Relaxed point defects in CdCa2O3 (Fddd)

Each is one defect in a periodic cell, named by the atoms that it adds and removes. Nearby atoms may have rearranged, and its site needn't be the most stable one. Unless it was free, the lattice is the bulk crystal's, which may come from another functional.

La in place of one Ca atom (Ca47Cd24LaO72, charge +1), loosely relaxed in r2SCAN:
144
Lattice="-6.7166 -4.7578 10.118 6.7166 -4.7578 10.118 3.3583 9.5156 10.118" pbc="T T T"
Ca -0.84 -1.188 2.563
O 0.851 -1.175 4.206
Ca 0.837 1.189 4.238
Cd -0.839 -1.182 5.91
Ca 2.518 -1.189 5.88
O -0.833 1.206 5.911
O 2.505 1.179 5.911
Ca 0.847 -3.554 7.557
Ca 4.201 -3.566 7.619
Ca -2.515 -3.544 7.618
O -2.543 -1.184 7.588
O 0.861 -1.184 7.589
O 4.175 -1.192 7.588
Ca 0.836 1.19 7.618
O 0.81 3.571 7.592
O -4.209 -3.552 9.264
O -0.825 -3.57 9.267
O 2.509 -3.555 9.265
O 5.893 -3.586 9.262
Cd -0.839 -1.183 9.265
Ca 2.518 -1.188 9.297
O -0.858 1.207 9.263
O 2.528 1.18 9.265
Cd 2.505 3.561 9.271
O 2.499 5.957 9.274
Ca -5.882 -3.564 10.941
Ca 0.848 -3.558 10.943
Ca -2.519 1.186 10.939
Ca 4.194 1.182 10.94
Ca 0.839 5.947 10.946
Cd -2.517 -3.556 10.973
Cd 4.199 -3.566 10.968
O -2.532 -1.173 10.968
O 0.851 -1.196 10.975
O 4.186 -1.178 10.971
Cd 0.837 1.188 10.953
O 0.824 3.577 10.978
O 4.202 3.555 10.975
Cd 4.182 5.944 10.986
O -4.222 -3.569 12.643
O -0.817 -3.566 12.648
O 5.899 -3.568 12.646
Ca -0.846 -1.191 12.609
Ca 5.879 -1.19 12.612
O -0.867 1.19 12.643
O 2.543 1.191 12.645
O 5.86 1.192 12.64
Ca 2.52 3.569 12.612
Ca -0.836 -5.943 12.684
O 2.497 -3.565 12.653
Ca -4.204 -1.19 12.675
Ca 2.523 -1.19 12.674
Ca -0.844 3.57 12.676
Ca 5.878 3.567 12.679
O 2.495 5.944 12.654
O -2.532 -5.963 14.32
O 4.187 -5.96 14.325
O 0.851 -5.936 14.326
Cd -2.53 -3.579 14.319
Cd 4.206 -3.578 14.318
O -2.519 -1.179 14.317
O 0.829 -1.187 14.342
O 4.213 -1.174 14.323
O 7.541 -1.2 14.323
Ca -2.541 1.189 14.339
Cd 0.838 1.189 14.256
Ca 4.219 1.195 14.34
Cd 7.555 1.188 14.322
O 0.846 3.566 14.34
O 4.196 3.563 14.316
Cd 4.207 5.961 14.322
Ca 0.839 -3.576 14.355
Ca 0.839 5.955 14.354
Cd -0.844 -5.952 16.028
Ca 2.52 -5.948 15.996
O -0.832 -3.567 16.028
O 2.505 -3.585 16.029
Cd -4.214 -1.198 16.025
Ca -0.889 -1.241 15.97
Cd 2.551 -1.237 15.997
Ca 5.88 -1.191 15.997
O -4.192 1.2 16.028
O -0.887 1.162 16.016
O 2.565 1.219 16.013
O 5.871 1.18 16.029
Cd -0.871 3.617 15.995
Ca 2.564 3.622 15.967
Cd 5.893 3.578 16.024
O 2.51 5.948 16.026
O -0.827 5.964 16.027
O 5.89 5.959 16.028
O 0.863 -5.952 17.704
Ca -2.527 -3.58 17.676
Ca 0.835 -3.591 17.739
Ca 4.197 -3.574 17.674
O -2.498 -1.191 17.71
O 0.797 -1.214 17.703
O 4.198 -1.177 17.709
Ca -2.586 1.176 17.743
La 0.845 1.194 17.658
Ca 4.26 1.207 17.743
Ca 7.557 1.19 17.676
O -2.519 3.557 17.704
O 0.879 3.597 17.701
O 4.177 3.574 17.706
O 7.585 3.567 17.705
Cd -0.842 -5.955 19.384
Ca 2.517 -5.945 19.414
O -0.855 -3.565 19.384
O 2.528 -3.582 19.382
Ca -0.871 -1.233 19.445
Cd 2.542 -1.23 19.414
Ca 5.879 -1.19 19.421
O -0.842 1.165 19.391
O 2.521 1.214 19.394
O 5.896 1.18 19.391
Cd -0.865 3.611 19.414
Ca 2.551 3.61 19.44
Cd 5.89 3.579 19.389
Ca 9.232 3.57 19.417
O 0.85 -5.961 21.084
Cd 0.836 -3.58 21.088
O 0.833 -1.171 21.075
O 4.211 -1.199 21.091
Ca 0.84 1.191 21.105
Cd 4.215 1.195 21.103
O -2.533 3.577 21.089
O 0.847 3.553 21.076
O 4.193 3.584 21.093
O 7.571 3.556 21.09
Ca 2.52 -1.191 22.734
Ca -0.844 3.571 22.738
Ca 5.881 3.57 22.737
O 2.534 -3.566 22.758
O -0.816 1.188 22.765
O 2.497 1.19 22.764
O 5.9 1.187 22.773
O 0.854 -1.178 24.436
O 4.183 -1.201 24.438
Cd 4.191 1.201 24.439
Ca 0.842 1.19 24.482
Ca 2.515 -1.187 26.11
O 2.512 1.174 26.145
Ca 4.197 1.196 27.791

La in place of one Ca atom (Ca23Cd12LaO36, charge +1), relaxed in HSE06:
72
Lattice="0 9.5156 0 10.0749 4.7578 0 0 4.7578 -10.118" pbc="T T T"
Ca 0.842 5.948 -9.252
O 0.847 8.312 -9.28
O 4.194 8.338 -9.267
O 7.565 8.316 -9.268
Cd 0.841 10.706 -9.275
Ca 4.21 10.708 -9.294
Cd 7.546 10.704 -9.258
O 0.836 13.1 -9.281
O 4.211 13.077 -9.272
O 7.547 13.092 -9.272
Cd 4.211 15.466 -9.259
Ca 7.548 15.462 -9.294
O 2.501 5.949 -7.587
Ca 2.524 8.328 -7.559
Ca 5.88 8.327 -7.626
Ca 9.233 8.327 -7.559
O 2.54 10.706 -7.598
O 5.863 10.706 -7.596
O 9.259 10.706 -7.586
Ca 2.524 13.085 -7.627
Ca 5.879 13.084 -7.563
Ca 9.233 13.085 -7.628
O 5.894 15.463 -7.595
O 9.217 15.464 -7.598
Cd 0.841 10.707 -5.983
O 0.847 3.567 -5.9
Ca 0.842 5.948 -5.882
Cd 4.212 5.949 -5.928
O 0.834 8.33 -5.901
O 4.212 8.34 -5.915
O 7.546 8.315 -5.915
Ca 4.216 10.708 -5.894
Cd 7.546 10.705 -5.929
O 4.195 13.077 -5.921
O 7.562 13.093 -5.921
Ca 7.541 15.462 -5.895
Ca 2.562 3.614 -4.274
Ca 9.196 13.041 -4.272
O 2.511 5.943 -4.214
O 5.88 5.96 -4.213
Cd 2.553 8.289 -4.246
Ca 5.879 8.327 -4.247
Cd 9.204 8.366 -4.245
O 2.558 10.731 -4.223
O 5.878 10.694 -4.214
O 9.248 10.711 -4.214
Cd 5.879 13.085 -4.216
O 9.2 15.439 -4.226
Ca 4.196 5.954 -2.564
La 0.838 10.704 -2.582
Ca 7.562 10.701 -2.564
O 0.875 3.585 -2.535
O 4.181 3.572 -2.534
Ca 0.841 5.948 -2.499
Ca 7.498 5.935 -2.499
O 0.809 8.31 -2.536
O 4.201 8.338 -2.534
O 7.557 8.317 -2.534
Ca 4.262 10.719 -2.5
O 7.575 13.082 -2.533
O 2.531 5.943 -0.852
O 5.861 5.961 -0.853
O 5.896 10.693 -0.852
O 9.227 10.711 -0.852
Ca 2.551 3.605 -0.796
Cd 5.879 3.569 -0.85
O 9.239 5.926 -0.846
Cd 2.549 8.295 -0.825
Ca 5.878 8.327 -0.821
Cd 9.209 8.359 -0.825
O 2.519 10.729 -0.848
Ca 9.208 13.049 -0.797

La in place of one Ca atom (Ca23Cd12LaO36, atomic moments summing to 0.6 μB), loosely relaxed in HSE06:
72
Lattice="0 9.5156 0 10.0749 4.7578 0 0 4.7578 -10.118" pbc="T T T"
Ca 0.841 5.948 -9.255
O 0.853 8.305 -9.272
O 4.189 8.344 -9.261
O 7.567 8.31 -9.261
Cd 0.841 10.706 -9.274
Ca 4.21 10.708 -9.296
Cd 7.548 10.705 -9.258
O 0.829 13.108 -9.272
O 4.217 13.071 -9.264
O 7.541 13.099 -9.264
Cd 4.21 15.466 -9.258
Ca 7.548 15.462 -9.297
O 2.495 5.948 -7.586
Ca 2.524 8.329 -7.556
Ca 5.878 8.327 -7.629
Ca 9.234 8.326 -7.556
O 2.553 10.707 -7.598
O 5.857 10.705 -7.595
O 9.263 10.707 -7.587
Ca 2.524 13.084 -7.632
Ca 5.878 13.085 -7.56
Ca 9.234 13.086 -7.631
O 5.902 15.465 -7.595
O 9.203 15.463 -7.597
Cd 0.841 10.707 -5.988
O 0.855 3.578 -5.91
Ca 0.841 5.949 -5.88
Cd 4.211 5.95 -5.929
O 0.828 8.32 -5.91
O 4.219 8.346 -5.923
O 7.54 8.308 -5.923
Ca 4.217 10.708 -5.892
Cd 7.547 10.704 -5.929
O 4.193 13.071 -5.926
O 7.564 13.098 -5.928
Ca 7.541 15.461 -5.891
Ca 2.563 3.614 -4.275
Ca 9.194 13.039 -4.277
O 2.506 5.937 -4.208
O 5.882 5.966 -4.209
Cd 2.554 8.288 -4.245
Ca 5.879 8.327 -4.249
Cd 9.205 8.366 -4.245
O 2.571 10.743 -4.215
O 5.874 10.688 -4.208
O 9.252 10.717 -4.208
Cd 5.879 13.085 -4.214
O 9.187 15.426 -4.212
Ca 4.195 5.955 -2.567
La 0.846 10.709 -2.591
Ca 7.562 10.699 -2.567
O 0.888 3.587 -2.536
O 4.178 3.573 -2.532
Ca 0.842 5.949 -2.496
Ca 7.495 5.935 -2.495
O 0.793 8.311 -2.535
O 4.215 8.339 -2.535
O 7.544 8.315 -2.533
Ca 4.259 10.719 -2.495
O 7.581 13.082 -2.533
Cd 5.879 3.569 -0.85
O 2.538 5.935 -0.86
O 9.243 5.916 -0.855
O 5.856 5.967 -0.857
O 2.515 10.736 -0.853
O 5.901 10.687 -0.858
O 9.22 10.718 -0.86
Ca 2.55 3.603 -0.795
Cd 2.548 8.294 -0.826
Ca 5.879 8.327 -0.818
Cd 9.21 8.359 -0.826
Ca 9.207 13.049 -0.793
